Relaxed structures: Pd3SbO8

One point defect at a time was put into Pd3SbO8: O vacancy (next to 2 Pd and 1 Sb); Sb-on-Pd antisite. The perfect cell has 24 atoms. Its lattice was held, and the atoms relaxed.

Pd3SbO8 (R-3m), relaxed in r2SCAN:
{"group": "R-3m", "cell": {"a": 6.105, "c": 15.142}, "sites": [["O", "6c", 0, 0, 0.2294], ["O", "18h", 0.0414, 0.5207, 0.7523], ["Pd", "9d", 0, 0.5, 0.5], ["Sb", "3a", 0, 0, 0]]}

Pd3SbO8 (R-3m), relaxed in PBEsol:
{"group": "R-3m", "cell": {"a": 6.104, "c": 15.142}, "sites": [["O", "6c", 0, 0, 0.2288], ["O", "18h", 0.0401, 0.52, 0.7535], ["Pd", "9d", 0, 0.5, 0.5], ["Sb", "3a", 0, 0, 0]]}

A neutral O vacancy (next to 2 Pd and 1 Sb) in Pd3SbO8 (R-3m), 24-atom cell, relaxed in r2SCAN:
23
Lattice="-6.1053 0 0 -3.0527 5.2874 0 0 -3.5249 -10.0948" pbc="T T T"
O -7.808 0.983 -8.778
O -6.016 -2.025 -8.681
O -4.307 0.935 -8.681
O -2.961 -1.815 -8.501
Pd -2.962 -0.051 -7.539
Pd -7.542 2.59 -7.539
Pd -4.491 2.593 -7.525
O -2.965 1.712 -6.562
O -1.614 -1.054 -6.358
O -5.999 1.925 -6.358
O -4.236 -1.079 -6.342
Sb -5.97 3.447 -4.912
O -3.192 -0.144 -3.83
O -7.576 2.837 -3.83
O -6.235 0.075 -3.562
Pd -4.687 -0.819 -2.613
Pd -1.642 -0.813 -2.628
Pd -6.222 1.829 -2.628
O -6.198 3.578 -1.682
O -4.841 0.791 -1.406
O -3.106 3.797 -1.406
O -1.475 0.852 -0.95
Sb -0.036 0.021 -0.045

A neutral O vacancy (next to 2 Pd and 1 Sb) in Pd3SbO8 (R-3m), 24-atom cell, relaxed in PBEsol:
23
Lattice="-6.1037 0 0 -3.0519 5.286 0 0 -3.524 -10.0948" pbc="T T T"
O -7.795 0.976 -8.759
O -6.01 -2.019 -8.667
O -4.308 0.929 -8.667
O -2.952 -1.82 -8.492
Pd -2.953 -0.055 -7.537
Pd -7.533 2.585 -7.537
Pd -4.483 2.589 -7.524
O -2.957 1.707 -6.568
O -4.227 -1.084 -6.35
O -1.6 -1.051 -6.379
O -5.994 1.911 -6.379
Sb -5.949 3.435 -4.9
O -3.197 -0.139 -3.808
O -7.582 2.838 -3.808
O -6.245 0.081 -3.55
Pd -4.691 -0.815 -2.617
Pd -1.647 -0.805 -2.623
Pd -6.23 1.829 -2.623
O -6.201 3.58 -1.691
O -4.848 0.805 -1.432
O -3.121 3.796 -1.432
O -1.488 0.859 -0.972
Sb -0.042 0.024 -0.042

A neutral Sb-on-Pd antisite in Pd3SbO8 (R-3m), 24-atom cell, relaxed in r2SCAN:
{"group": "C2/m", "cell": {"a": 10.575, "b": 6.105, "c": 10.693, "beta": 109.25}, "sites": [["O", "4i", 0.1329, 0, 0.9053], ["O", "4i", 0.1348, 0.5, 0.4048], ["O", "4i", 0.1453, 0, 0.3853], ["O", "4i", 0.1547, 0.5, 0.8721], ["O", "8j", 0.116, 0.2155, 0.131], ["O", "8j", 0.1365, 0.2833, 0.6196], ["Pd", "2d", 0, 0.5, 0.5], ["Pd", "4e", 0.25, 0.25, 0], ["Pd", "4f", 0.25, 0.25, 0.5], ["Sb", "2a", 0, 0, 0], ["Sb", "4i", 0.2416, 0, 0.2507]]}

A neutral Sb-on-Pd antisite in Pd3SbO8 (R-3m), 24-atom cell, relaxed in PBEsol:
{"group": "C2/m", "cell": {"a": 10.572, "b": 6.104, "c": 10.692, "beta": 109.24}, "sites": [["O", "4i", 0.134, 0.5, 0.4047], ["O", "4i", 0.1352, 0, 0.9054], ["O", "4i", 0.1455, 0.5, 0.8861], ["O", "4i", 0.1541, 0, 0.3745], ["O", "8j", 0.1174, 0.2815, 0.6303], ["O", "8j", 0.1347, 0.2177, 0.1175], ["Pd", "2a", 0, 0, 0], ["Pd", "4e", 0.25, 0.25, 0], ["Pd", "4f", 0.25, 0.25, 0.5], ["Sb", "2d", 0, 0.5, 0.5], ["Sb", "4i", 0.2427, 0.5, 0.751]]}
